Relaxed point defects in MgGa2SiN4 (Pmn21)

Each is one defect in a periodic cell, named by the atoms that it adds and removes. Nearby atoms may have rearranged, and its site needn't be the most stable one. Unless it was free, the lattice is the bulk crystal's, which may come from another functional.

N in place of one Mg atom (Ga16Mg7N33Si8, charge +3), loosely relaxed in r2SCAN:
64
Lattice="6.4035 5.387 -5.0908 6.4035 -5.387 -5.0908 -6.4035 5.387 -5.0908" pbc="T T T"
N 4.903 3.551 -13.326
N 7.828 3.637 -13.344
Si 6.353 4.282 -12.811
N 6.397 4.405 -11.083
N 1.856 1.807 -10.801
N 8.293 1.817 -10.79
N 1.758 7.242 -10.758
N 4.692 1.788 -10.745
N 3.183 4.703 -10.628
Mg 6.447 0.872 -10.226
Si 3.22 1.005 -10.189
Ga 1.608 3.572 -10.199
Ga 4.779 3.651 -10.197
Ga 8.01 3.654 -10.177
Mg 0.033 6.259 -10.183
Si 3.199 6.386 -10.177
Ga 1.667 9.087 -10.151
N 12.218 0.481 -10.061
Si 9.545 0.857 -10.105
N -0.4 0.522 -8.767
N 9.54 1.037 -8.399
N 3.25 1.053 -8.431
N 3.24 6.506 -8.426
N 4.969 -1.771 -8.193
N 7.816 -1.771 -8.22
N -1.425 3.632 -8.224
N 1.425 3.646 -8.238
N 4.973 3.67 -8.196
N 7.774 3.669 -8.162
N 6.418 0.728 -8.129
N 0.025 6.114 -8.09
Mg 3.208 -0.857 -7.655
Ga -1.721 1.846 -7.659
Ga 4.876 1.788 -7.656
Mg 3.202 4.601 -7.698
Si 6.358 4.551 -7.681
Si 6.406 -0.956 -7.619
Mg 9.558 -0.886 -7.599
Ga 7.944 1.804 -7.604
Ga 1.901 1.983 -7.575
Si 0.006 4.434 -7.596
Ga -1.601 7.099 -7.594
Ga 1.619 7.169 -7.644
N 6.412 -1.046 -5.875
N -0.008 4.328 -5.866
N 1.8 1.733 -5.711
N 4.657 1.75 -5.705
N -1.763 1.775 -5.736
N 6.229 4.72 -5.706
N 4.881 -3.986 -5.561
N 3.239 -0.776 -5.558
N 3.129 4.613 -5.571
N -3.184 4.694 -5.571
Mg 0.008 0.896 -5.162
Si 3.235 0.921 -5.07
Ga -1.612 3.624 -5.074
Ga 4.875 -1.729 -5.041
Ga 4.621 3.524 -5.043
Ga 1.548 3.578 -5.041
N 3.205 1.049 -3.348
N 0.032 0.781 -3.102
Mg 3.18 -0.839 -2.566
Ga -1.513 1.77 -2.593
Ga 1.615 1.789 -2.492

N in place of one Mg atom (Ga16Mg7N33Si8, charge -1), loosely relaxed in r2SCAN:
64
Lattice="6.4035 5.387 -5.0908 6.4035 -5.387 -5.0908 -6.4035 5.387 -5.0908" pbc="T T T"
N 4.973 3.637 -13.304
N 7.819 3.648 -13.324
Si 6.394 4.443 -12.693
N 6.415 4.276 -10.956
N 1.913 1.848 -10.836
N 4.689 1.75 -10.776
N 8.19 1.77 -10.785
N 1.779 7.189 -10.75
N 3.205 4.69 -10.649
Mg 6.424 0.859 -10.207
Si 3.22 0.992 -10.191
Ga 1.611 3.58 -10.185
Ga 4.787 3.598 -10.187
Ga 8.033 3.608 -10.18
Si 3.198 6.37 -10.157
Ga 1.588 9.085 -10.184
Si 9.538 0.891 -10.137
N 9.576 1.046 -8.409
N 3.217 1.07 -8.438
N 3.214 6.461 -8.403
N 4.967 3.634 -8.259
N 7.849 3.628 -8.255
N 4.974 -1.755 -8.216
N 7.816 -1.768 -8.241
N -1.428 3.617 -8.244
N 1.425 3.631 -8.238
N 6.404 0.74 -8.107
N 0.007 6.113 -8.125
N -0.019 0.76 -7.869
Mg 3.196 -0.838 -7.683
Ga 1.584 1.776 -7.679
Si 6.407 4.432 -7.674
Mg 3.195 4.523 -7.684
Si 6.411 -0.948 -7.626
Mg 9.59 -0.879 -7.641
Ga -1.606 1.774 -7.624
Ga 4.808 1.809 -7.606
Ga 7.984 1.801 -7.602
Si 0.004 4.426 -7.632
Ga -1.589 7.173 -7.636
Ga 1.587 7.183 -7.642
N 6.405 4.212 -5.986
N 6.417 -1.035 -5.884
N -0.009 4.327 -5.888
N 4.625 -3.742 -5.655
N 1.802 1.749 -5.702
N -1.795 1.796 -5.665
N 4.636 1.804 -5.667
N 3.234 -0.742 -5.585
N 3.137 4.635 -5.59
N -3.192 4.681 -5.576
Mg 0.006 0.852 -5.239
N 5.576 -4.631 -5.058
Ga 4.845 -1.766 -5.091
Mg 6.403 0.902 -5.128
Si 3.228 0.971 -5.084
Ga -1.625 3.629 -5.087
Ga 1.591 3.567 -5.093
Ga 4.815 3.758 -5.064
N 3.21 1.054 -3.344
N 0.015 0.723 -3.103
Mg 3.204 -0.849 -2.582
Ga -1.527 1.765 -2.607
Ga 1.584 1.76 -2.507

N in place of one Mg atom (Ga16Mg7N33Si8, charge -3), loosely relaxed in r2SCAN:
64
Lattice="6.4035 5.387 -5.0908 6.4035 -5.387 -5.0908 -6.4035 5.387 -5.0908" pbc="T T T"
N 7.852 3.601 -13.305
N 4.999 3.659 -13.306
Si 6.445 4.396 -12.64
N 6.419 4.147 -10.917
N 4.658 1.724 -10.783
N 1.863 1.815 -10.823
N 8.209 1.704 -10.748
N 1.785 7.153 -10.73
N 3.21 4.65 -10.649
Mg 6.424 0.866 -10.202
Si 3.196 0.972 -10.19
Ga 8.068 3.544 -10.17
Ga 1.589 3.572 -10.196
Ga 4.778 3.563 -10.167
Si 3.229 6.355 -10.192
Ga 1.601 9.032 -10.17
Si 9.709 0.906 -10.098
N 11.502 0.985 -9.88
N 9.463 1.022 -8.354
N 3.222 1.077 -8.437
N 3.232 6.434 -8.442
N 4.987 -1.739 -8.262
N 7.869 3.622 -8.259
N -1.422 3.651 -8.277
N 7.816 -1.762 -8.229
N 1.425 3.63 -8.244
N 4.968 3.624 -8.248
N 6.372 0.752 -8.111
N 0.019 6.123 -8.118
Ga -1.5 1.674 -7.981
Mg 3.208 -0.842 -7.695
Si 6.427 4.41 -7.657
Mg 3.205 4.531 -7.686
Si 6.403 -0.933 -7.637
Mg 9.594 -0.866 -7.634
N 0.111 0.696 -7.604
Ga 1.622 1.788 -7.63
Ga 4.809 1.811 -7.579
Ga 7.958 1.805 -7.57
Si -0.002 4.43 -7.641
Ga 1.643 7.144 -7.597
Ga -1.581 7.183 -7.64
N 6.456 4.075 -6.008
N 6.43 -0.982 -5.895
N -0.009 4.34 -5.9
N 4.501 -3.41 -5.843
N -1.794 1.775 -5.73
N 1.819 1.817 -5.659
N 3.187 -0.67 -5.603
N 4.634 1.808 -5.641
N 3.158 4.636 -5.616
N -3.198 4.665 -5.567
Mg 0.008 0.817 -5.383
Ga 4.81 -1.673 -5.128
Mg 6.412 0.935 -5.111
Si 3.213 1.008 -5.063
Ga -1.614 3.577 -5.132
Ga 1.608 3.621 -5.086
Ga 4.853 3.819 -5.088
N 3.211 1.051 -3.32
N 0.019 0.695 -3.132
Mg 3.212 -0.875 -2.568
Ga -1.52 1.765 -2.618
Ga 1.558 1.747 -2.517

N in place of one Mg atom (Ga16Mg7N33Si8, charge +2, atomic moments summing to 0.8 μB), loosely relaxed in r2SCAN:
64
Lattice="6.4035 5.387 -5.0908 6.4035 -5.387 -5.0908 -6.4035 5.387 -5.0908" pbc="T T T"
N 4.913 3.576 -13.322
N 7.823 3.638 -13.333
Si 6.353 4.346 -12.807
N 6.399 4.403 -11.059
N 1.874 1.819 -10.819
N 4.674 1.798 -10.757
N 8.306 1.813 -10.781
N 1.75 7.238 -10.749
N 3.18 4.701 -10.629
Mg 6.453 0.869 -10.23
Si 3.237 0.98 -10.183
Ga 1.601 3.599 -10.187
Ga 4.788 3.66 -10.182
Ga 8.01 3.652 -10.168
Si 3.194 6.389 -10.162
Ga 1.637 9.102 -10.155
Si 9.581 0.857 -10.098
N -0.178 0.642 -8.589
N 3.219 1.044 -8.442
N 9.55 1.035 -8.388
N 3.233 6.478 -8.406
N 7.81 -1.771 -8.251
N 4.962 -1.782 -8.196
N -1.433 3.622 -8.223
N 1.4 3.618 -8.245
N 4.978 3.672 -8.181
N 7.776 3.668 -8.155
N 6.397 0.731 -8.13
N 0.015 6.115 -8.09
Mg 3.203 -0.863 -7.651
Ga -1.673 1.806 -7.658
Ga 1.625 1.797 -7.74
Mg 3.168 4.539 -7.688
Si 6.399 -0.957 -7.633
Mg 9.56 -0.888 -7.619
Ga 4.823 1.79 -7.65
Ga 7.947 1.797 -7.605
Si -0.005 4.426 -7.608
Si 6.366 4.548 -7.628
Ga -1.605 7.128 -7.619
Ga 1.61 7.176 -7.639
N 6.408 -1.053 -5.888
N -0.014 4.329 -5.872
N 1.764 1.705 -5.776
N -1.767 1.766 -5.722
N 4.647 1.77 -5.703
N 6.261 4.701 -5.68
N 3.246 -0.778 -5.553
N 3.139 4.617 -5.58
N -3.185 4.686 -5.592
N 4.882 -3.937 -5.509
Ga 4.874 -1.794 -5.051
Mg -0.002 0.89 -5.124
Si 3.214 0.938 -5.107
Mg 6.411 0.863 -5.101
Ga -1.617 3.613 -5.078
Ga 1.563 3.551 -5.098
Ga 4.674 3.575 -5.051
N 6.039 -4.746 -4.985
N 3.192 1.062 -3.371
N 0.022 0.78 -3.066
Mg 3.192 -0.841 -2.593
Ga -1.531 1.76 -2.539
Ga 1.605 1.793 -2.524

N in place of one Mg atom (Ga16Mg7N33Si8, charge +4, atomic moments summing to 0.7 μB), loosely relaxed in r2SCAN:
64
Lattice="6.4035 5.387 -5.0908 6.4035 -5.387 -5.0908 -6.4035 5.387 -5.0908" pbc="T T T"
N 4.906 3.559 -13.33
N 7.827 3.632 -13.341
Si 6.358 4.285 -12.807
N 6.392 4.396 -11.076
N 1.981 1.88 -10.856
N 4.636 1.809 -10.766
N 8.281 1.817 -10.79
N 1.749 7.231 -10.762
N 3.185 4.705 -10.631
Mg 6.444 0.876 -10.234
Ga 8.004 3.65 -10.167
Ga 1.61 3.662 -10.17
Ga 4.783 3.67 -10.186
Mg 0.019 6.262 -10.182
Si 3.194 6.396 -10.174
N 12.218 0.485 -10.07
Si 3.276 0.937 -10.139
Si 9.534 0.865 -10.102
Ga 1.658 9.062 -10.143
N -0.367 0.541 -8.762
N 3.241 1.035 -8.413
N 9.541 1.041 -8.4
N 3.235 6.499 -8.425
N 4.968 -1.777 -8.192
N 7.824 -1.762 -8.223
N -1.425 3.63 -8.222
N 1.421 3.64 -8.236
N 4.968 3.67 -8.196
N 7.773 3.669 -8.155
N 6.408 0.723 -8.137
N 0.02 6.111 -8.083
Ga -1.715 1.843 -7.662
Si 6.359 4.544 -7.674
Mg 3.199 4.6 -7.684
Si 6.401 -0.959 -7.622
Mg 3.204 -0.882 -7.632
Mg 9.569 -0.871 -7.609
Ga 4.877 1.791 -7.646
Ga 7.94 1.801 -7.609
Ga 1.882 1.971 -7.566
Si -0.003 4.43 -7.588
Ga -1.599 7.103 -7.622
Ga 1.616 7.167 -7.642
N 6.409 -1.058 -5.874
N -0.014 4.331 -5.859
N 1.794 1.733 -5.705
N -1.767 1.768 -5.74
N 4.652 1.752 -5.704
N 6.245 4.731 -5.711
N 4.886 -3.983 -5.563
N 3.134 4.622 -5.571
N -3.191 4.677 -5.567
N 3.237 -0.783 -5.546
Mg 0 0.891 -5.163
Si 3.232 0.915 -5.078
Ga -1.605 3.603 -5.068
Ga 1.551 3.588 -5.054
Ga 4.866 -1.738 -5.034
Ga 4.615 3.525 -5.041
N 3.205 1.043 -3.351
N 0.031 0.781 -3.09
Mg 3.183 -0.852 -2.571
Ga -1.526 1.765 -2.591
Ga 1.607 1.791 -2.592

N in place of one Mg atom (Ga16Mg7N33Si8, charge -2, atomic moments summing to 0.7 μB), loosely relaxed in r2SCAN:
64
Lattice="6.4035 5.387 -5.0908 6.4035 -5.387 -5.0908 -6.4035 5.387 -5.0908" pbc="T T T"
N 4.996 3.644 -13.314
N 7.847 3.604 -13.313
Si 6.438 4.395 -12.649
N 6.418 4.152 -10.922
N 4.651 1.729 -10.78
N 8.214 1.715 -10.765
N 1.847 1.805 -10.818
N 1.784 7.164 -10.752
N 3.211 4.657 -10.653
Mg 6.418 0.867 -10.218
Si 3.192 0.97 -10.189
Ga 1.595 3.569 -10.196
Ga 4.78 3.566 -10.163
Ga 8.056 3.559 -10.159
Mg 0.024 6.303 -10.199
Si 3.221 6.357 -10.196
Ga 1.586 9.049 -10.178
Si 9.642 0.875 -10.139
N 11.491 1.079 -9.883
N 9.527 1.025 -8.395
N 3.223 1.07 -8.437
N 3.226 6.437 -8.444
N -1.422 3.651 -8.268
N 4.987 -1.75 -8.245
N 7.826 -1.763 -8.232
N 1.426 3.625 -8.245
N 4.973 3.617 -8.238
N 7.859 3.622 -8.239
N 6.396 0.744 -8.125
N 0.02 6.12 -8.114
Ga -1.507 1.719 -7.838
Mg 3.201 -0.845 -7.696
Mg 3.204 4.52 -7.7
Si 6.414 -0.939 -7.638
Mg 9.606 -0.878 -7.639
N 0.096 0.697 -7.636
Ga 1.62 1.782 -7.637
Ga 4.816 1.793 -7.6
Ga 7.982 1.796 -7.594
Si 0.006 4.429 -7.637
Si 6.416 4.422 -7.642
Ga -1.583 7.176 -7.633
Ga 1.63 7.154 -7.619
N 6.423 4.202 -5.96
N 6.436 -0.988 -5.896
N -0.003 4.336 -5.895
N 4.533 -3.429 -5.803
N -1.794 1.782 -5.731
N 1.826 1.807 -5.667
N 4.647 1.779 -5.656
N 3.186 -0.686 -5.598
N 3.175 4.62 -5.621
N -3.199 4.663 -5.564
Mg 0.017 0.813 -5.371
Ga 4.818 -1.644 -5.116
Si 3.214 0.995 -5.066
Ga -1.615 3.593 -5.121
Ga 1.605 3.605 -5.086
Ga 4.836 3.712 -5.09
N 3.213 1.051 -3.324
N 0.015 0.701 -3.133
Mg 3.21 -0.866 -2.562
Ga -1.527 1.758 -2.645
Ga 1.565 1.749 -2.517

N in place of one Ga atom (Ga15Mg8N33Si8, charge +2), loosely relaxed in r2SCAN:
64
Lattice="6.4035 5.387 -5.0908 6.4035 -5.387 -5.0908 -6.4035 5.387 -5.0908" pbc="T T T"
N 4.942 3.52 -13.296
N 7.774 3.589 -13.313
Si 6.348 4.405 -12.707
N 6.395 4.286 -10.956
N 1.697 1.757 -10.814
N 8.156 1.752 -10.752
N 1.748 7.162 -10.765
N 4.563 1.755 -10.726
N 3.174 4.653 -10.61
Mg 6.372 0.869 -10.208
Si 3.098 1.035 -10.178
Si 9.592 0.97 -10.153
Ga 1.626 3.564 -10.223
Ga 4.793 3.62 -10.168
Ga 7.998 3.596 -10.157
Mg 0.043 6.215 -10.154
Ga 1.546 8.994 -10.151
Mg -0.035 0.862 -10.082
Si 3.169 6.363 -10.149
N 9.553 1.033 -8.417
N 3.183 6.451 -8.41
N 7.808 -1.781 -8.244
N 4.93 -1.733 -8.17
N 2.969 1.357 -8.234
N -1.415 3.581 -8.221
N 4.996 3.623 -8.23
N 7.847 3.634 -8.209
N -0.143 0.642 -8.066
N 6.379 0.713 -8.117
N 1.557 3.286 -8.078
N 0.048 5.988 -8.066
Mg 3.098 -0.84 -7.692
Si 6.383 -0.967 -7.602
Mg 9.607 -0.877 -7.65
Ga -1.618 1.715 -7.63
Ga 4.943 1.843 -7.565
Ga 7.991 1.785 -7.618
Mg -3.207 4.523 -7.621
Si 6.421 4.463 -7.643
Mg 3.309 4.594 -7.647
Ga -1.617 7.102 -7.632
Ga 1.588 7.164 -7.595
N 2.133 2.172 -7.502
Si -0.048 4.335 -7.519
N 2.003 1.941 -6.165
N 6.388 4.379 -5.896
N 6.419 -1.07 -5.844
N -0.03 4.287 -5.813
N 4.617 -3.631 -5.681
N -1.834 1.797 -5.674
N 4.702 1.769 -5.669
N 3.192 -0.738 -5.617
N 3.215 4.662 -5.577
N -3.24 4.72 -5.399
Mg -0.044 0.865 -5.348
Si 3.313 0.908 -5.159
Ga 4.786 -1.803 -5.091
Ga 4.817 3.633 -5.051
Ga 1.622 3.718 -5.067
Ga -1.657 3.597 -5.007
N 3.139 1.053 -3.434
N -0.014 0.74 -3.151
Ga 1.535 1.757 -2.585
Ga -1.593 1.783 -2.538

N in place of one Ga atom (Ga15Mg8N33Si8, charge -2), loosely relaxed in r2SCAN:
64
Lattice="6.4035 5.387 -5.0908 6.4035 -5.387 -5.0908 -6.4035 5.387 -5.0908" pbc="T T T"
N 4.942 3.477 -13.321
N 7.802 3.592 -13.329
Si 6.333 4.384 -12.762
Mg 3.254 4.558 -12.756
N 6.398 4.35 -10.998
N 1.804 1.746 -10.78
N 4.641 1.771 -10.832
N 8.175 1.768 -10.772
N 1.775 7.154 -10.754
N 3.192 4.657 -10.65
Mg 0.025 0.872 -10.192
Mg 6.38 0.902 -10.164
Ga 4.79 3.606 -10.199
Ga 8.001 3.623 -10.203
Si 3.199 6.341 -10.152
Ga 1.61 9.009 -10.18
Si 3.246 0.945 -10.144
Si 9.616 0.988 -10.142
Ga 1.628 3.539 -10.055
N 3.402 0.974 -8.496
N 9.585 1.105 -8.412
N 3.206 6.422 -8.408
N -0.349 0.501 -8.304
N 4.999 3.635 -8.252
N 7.831 3.631 -8.254
N 4.982 -1.754 -8.199
N 7.851 -1.735 -8.171
N -1.412 3.625 -8.214
N 6.449 0.731 -8.071
N 1.478 3.648 -8.122
N 0.008 6.071 -8.122
Mg 3.137 -0.787 -7.688
Ga 4.812 1.775 -7.657
Si 6.413 4.443 -7.654
Ga -1.608 7.076 -7.658
Si 6.413 -0.949 -7.579
Ga -1.506 1.767 -7.616
Ga 8.006 1.792 -7.613
Si 0.032 4.383 -7.575
Mg 3.228 4.486 -7.627
Ga 1.58 7.14 -7.634
N 1.178 1.964 -6.985
N 6.411 4.337 -5.916
N 6.424 -1.08 -5.838
N -0.021 4.392 -5.822
N 4.625 -3.604 -5.698
N -1.799 1.781 -5.66
N 4.666 1.776 -5.697
N 1.793 1.905 -5.695
N 3.195 -0.714 -5.595
N -3.21 4.644 -5.625
N 3.219 4.682 -5.529
Mg -0.003 0.921 -5.22
Ga 4.798 -1.775 -5.072
Mg 6.422 0.843 -5.116
Si 3.234 0.979 -5.143
Ga -1.628 3.631 -5.06
Ga 4.82 3.624 -5.064
Ga 1.587 3.712 -5.013
N 3.157 1.033 -3.399
N 0.01 0.744 -3.069
Mg 3.202 -0.878 -2.609
Ga -1.589 1.787 -2.547
Ga 1.6 1.79 -2.532

N in place of one Ga atom (Ga15Mg8N33Si8, charge -4), loosely relaxed in r2SCAN:
64
Lattice="6.4035 5.387 -5.0908 6.4035 -5.387 -5.0908 -6.4035 5.387 -5.0908" pbc="T T T"
N 5.679 5.503 -13.415
N 7.848 3.561 -13.317
Mg 3.429 4.639 -12.82
Si 6.302 4.122 -12.747
N 6.441 4.273 -11.017
N 1.842 1.769 -10.798
N 8.22 1.77 -10.775
N 4.683 1.75 -10.728
N 3.276 4.68 -10.698
N 1.801 7.14 -10.743
Mg 6.446 0.866 -10.183
Ga 4.828 3.622 -10.158
Ga 8.042 3.634 -10.169
Si 3.265 6.346 -10.168
Ga 1.634 8.996 -10.162
Si 3.24 0.97 -10.095
Si 9.662 1.01 -10.142
Ga 1.66 3.58 -10.1
Mg 0.039 6.233 -10.146
Mg 0.067 0.923 -10.037
N 3.322 1.01 -8.434
N 9.567 1.21 -8.422
N 3.285 6.447 -8.42
N 1.501 3.869 -8.27
N 5.026 -1.737 -8.2
N 7.918 -1.674 -8.191
N 5.009 3.639 -8.207
N 7.819 3.64 -8.225
N -1.463 3.866 -8.238
N -1.485 8.662 -8.227
N 6.439 0.751 -8.096
N 0.046 6.155 -8.065
N 0.101 1.418 -8.043
Mg 3.164 -0.781 -7.66
Ga -1.633 2.015 -7.67
Si 6.467 -0.929 -7.601
Ga 4.78 1.767 -7.613
Ga 7.97 1.805 -7.6
Si 0.083 4.456 -7.638
Mg 3.232 4.495 -7.621
Si 6.417 4.479 -7.612
Ga -1.617 6.958 -7.552
Ga 1.66 7.112 -7.626
Mg 0.173 1.008 -5.977
N 6.447 -1.041 -5.87
N 6.445 4.334 -5.869
N 0.033 4.354 -5.87
N 4.664 -3.564 -5.668
N 4.682 1.733 -5.659
N -1.773 1.82 -5.705
N 3.209 -0.711 -5.583
N -3.184 4.646 -5.546
N 3.273 4.706 -5.512
N 1.848 1.823 -5.434
Ga 4.821 -1.715 -5.08
Ga -1.565 3.63 -5.051
Ga 1.66 3.611 -5.082
Si 3.212 0.98 -5.03
Ga 4.846 3.596 -5.04
N 3.207 0.953 -3.278
N 0.028 0.752 -2.971
Ga 1.625 1.808 -2.599
Mg 3.149 -0.865 -2.516
Ga -1.511 1.792 -2.534

N in place of one Ga atom (Ga15Mg8N33Si8, charge +3, atomic moments summing to 0.7 μB), loosely relaxed in r2SCAN:
64
Lattice="6.4035 5.387 -5.0908 6.4035 -5.387 -5.0908 -6.4035 5.387 -5.0908" pbc="T T T"
N 4.943 3.547 -13.302
N 7.797 3.597 -13.307
Si 6.366 4.324 -12.685
N 6.412 4.339 -10.955
N 1.714 1.766 -10.81
N 1.764 7.163 -10.767
N 4.575 1.771 -10.73
N 8.153 1.757 -10.748
N 3.182 4.655 -10.612
Mg 6.375 0.871 -10.201
Si 3.112 1.037 -10.18
Si 9.589 0.968 -10.158
Ga 1.63 3.573 -10.223
Ga 4.797 3.631 -10.167
Ga 8.014 3.599 -10.152
Mg 0.045 6.221 -10.166
Ga 1.564 8.991 -10.155
Si 3.175 6.359 -10.147
N 9.569 1.024 -8.415
N 3.188 6.45 -8.41
N 7.809 -1.783 -8.248
N 4.94 -1.737 -8.172
N -0.274 0.57 -8.189
N 2.953 1.341 -8.236
N -1.409 3.592 -8.219
N 5 3.62 -8.235
N 7.852 3.631 -8.21
N 6.385 0.713 -8.114
N 1.542 3.276 -8.085
N 0.046 6.005 -8.073
Mg 3.131 -0.848 -7.683
Mg 3.31 4.588 -7.652
Si 6.388 -0.968 -7.601
Mg 9.589 -0.883 -7.643
Ga -1.678 1.778 -7.597
Ga 4.944 1.84 -7.569
Ga 7.99 1.784 -7.617
Si 6.425 4.446 -7.631
Mg -3.211 4.537 -7.62
Ga -1.616 7.1 -7.63
Ga 1.6 7.153 -7.59
N 2.105 2.152 -7.51
Si -0.045 4.354 -7.518
N 1.96 1.913 -6.168
N 6.392 4.35 -5.889
N 6.422 -1.069 -5.843
N -0.026 4.298 -5.816
N 4.606 -3.625 -5.679
N -1.809 1.792 -5.665
N 4.69 1.769 -5.677
N 3.197 -0.739 -5.612
N 3.213 4.66 -5.581
N -3.231 4.722 -5.4
Mg -0.05 0.875 -5.193
Si 3.309 0.907 -5.16
Mg 6.369 -4.519 -5.134
Ga 4.79 -1.796 -5.093
Ga 4.806 3.624 -5.068
Ga 1.619 3.718 -5.069
Ga -1.645 3.61 -5.005
N 3.147 1.066 -3.433
N -0.011 0.737 -3.088
Ga 1.549 1.767 -2.578
Ga -1.603 1.79 -2.531

N in place of one Ga atom (Ga15Mg8N33Si8, charge +1, atomic moments summing to 0.7 μB), loosely relaxed in r2SCAN:
64
Lattice="6.4035 5.387 -5.0908 6.4035 -5.387 -5.0908 -6.4035 5.387 -5.0908" pbc="T T T"
N 4.946 3.512 -13.294
N 7.779 3.592 -13.313
Si 6.346 4.401 -12.71
N 6.398 4.292 -10.961
N 1.705 1.761 -10.794
N 8.16 1.755 -10.754
N 1.757 7.16 -10.764
N 4.566 1.751 -10.717
N 3.175 4.652 -10.623
Mg 6.377 0.859 -10.207
Si 9.595 0.97 -10.152
Ga 1.622 3.566 -10.171
Ga 4.794 3.624 -10.165
Ga 8.005 3.605 -10.162
Mg 0.035 6.22 -10.166
Si 3.182 6.356 -10.152
Ga 1.56 8.997 -10.155
Mg -0.034 0.867 -10.093
Si 3.1 1.027 -10.137
N 9.55 1.04 -8.415
N 3.19 6.443 -8.411
N 7.809 -1.777 -8.25
N 4.93 -1.729 -8.174
N 3.006 1.33 -8.246
N -1.42 3.589 -8.217
N 5 3.639 -8.229
N 7.849 3.638 -8.211
N -0.162 0.635 -8.085
N 6.37 0.722 -8.112
N 1.572 3.37 -8.07
N 0.05 5.987 -8.075
Mg 9.605 -0.878 -7.658
Mg 3.099 -0.816 -7.69
Si 6.386 -0.962 -7.605
Ga -1.623 1.725 -7.631
Ga 4.881 1.841 -7.584
Ga 7.978 1.786 -7.62
Mg -3.202 4.531 -7.625
Si 6.422 4.468 -7.643
Mg 3.284 4.567 -7.637
Ga -1.615 7.089 -7.624
Ga 1.591 7.158 -7.602
N 2.013 2.084 -7.523
Si -0.01 4.313 -7.542
N 1.936 1.893 -6.085
N 6.396 4.378 -5.895
N 6.423 -1.069 -5.847
N -0.017 4.289 -5.825
N 4.616 -3.623 -5.681
N -1.817 1.79 -5.672
N 4.701 1.767 -5.667
N 3.196 -0.726 -5.61
N 3.225 4.668 -5.561
Mg 0.018 0.893 -5.378
N -3.232 4.714 -5.421
Si 3.279 0.943 -5.167
Ga 4.785 -1.79 -5.089
Ga 4.82 3.625 -5.055
Ga 1.637 3.674 -5.09
Ga -1.641 3.601 -5.018
N 3.14 1.057 -3.425
N -0.004 0.747 -3.139
Ga 1.544 1.768 -2.567
Ga -1.59 1.783 -2.542

N in place of one Ga atom (Ga15Mg8N33Si8, charge -1, atomic moments summing to 0.7 μB), loosely relaxed in r2SCAN:
64
Lattice="6.4035 5.387 -5.0908 6.4035 -5.387 -5.0908 -6.4035 5.387 -5.0908" pbc="T T T"
N 4.94 3.539 -13.325
N 7.8 3.61 -13.326
Si 6.347 4.397 -12.733
N 6.404 4.314 -10.975
N 8.175 1.75 -10.787
N 1.788 1.766 -10.773
N 4.621 1.777 -10.81
N 1.772 7.154 -10.767
N 3.218 4.677 -10.676
Mg 6.367 0.892 -10.199
Si 9.611 0.975 -10.163
Ga 4.779 3.602 -10.18
Ga 8.004 3.59 -10.184
Si 3.2 6.353 -10.163
Ga 1.61 9.006 -10.176
Mg 0.038 0.876 -10.135
Si 3.222 0.954 -10.135
Ga 1.627 3.589 -10.111
N 3.373 0.962 -8.479
N 9.575 1.084 -8.431
N 3.214 6.46 -8.423
N 1.47 3.829 -8.252
N 4.979 -1.76 -8.225
N 7.84 -1.753 -8.213
N -0.257 0.581 -8.18
N -1.417 3.626 -8.229
N 4.99 3.633 -8.232
N 7.828 3.625 -8.24
N 6.435 0.728 -8.102
N -0.041 6.132 -8.121
Mg 3.152 -0.818 -7.683
Mg 9.635 -0.837 -7.662
Ga 4.797 1.769 -7.661
Mg 3.219 4.522 -7.666
Si 6.397 -0.951 -7.61
Ga -1.58 1.773 -7.638
Ga 7.99 1.782 -7.625
Si 0.025 4.437 -7.64
Si 6.409 4.435 -7.632
Ga -1.617 7.133 -7.63
Ga 1.574 7.151 -7.649
N 1.447 1.823 -6.894
N 6.409 -1.064 -5.878
N 6.402 4.343 -5.892
N -0.013 4.357 -5.876
N 4.635 -3.629 -5.692
N -1.791 1.79 -5.682
N 1.809 1.811 -5.661
N 4.635 1.764 -5.691
N 3.199 -0.741 -5.577
N -3.219 4.654 -5.615
N 3.212 4.665 -5.56
Mg -0.081 0.833 -5.164
Ga 4.819 -1.798 -5.082
Mg 6.424 0.848 -5.119
Si 3.301 0.897 -5.052
Ga -1.635 3.632 -5.08
Ga 4.81 3.614 -5.07
Ga 1.582 3.764 -5.035
N 3.17 1.027 -3.349
N 0.009 0.732 -3.066
Mg 3.2 -0.89 -2.582
Ga -1.583 1.791 -2.545
Ga 1.584 1.78 -2.521
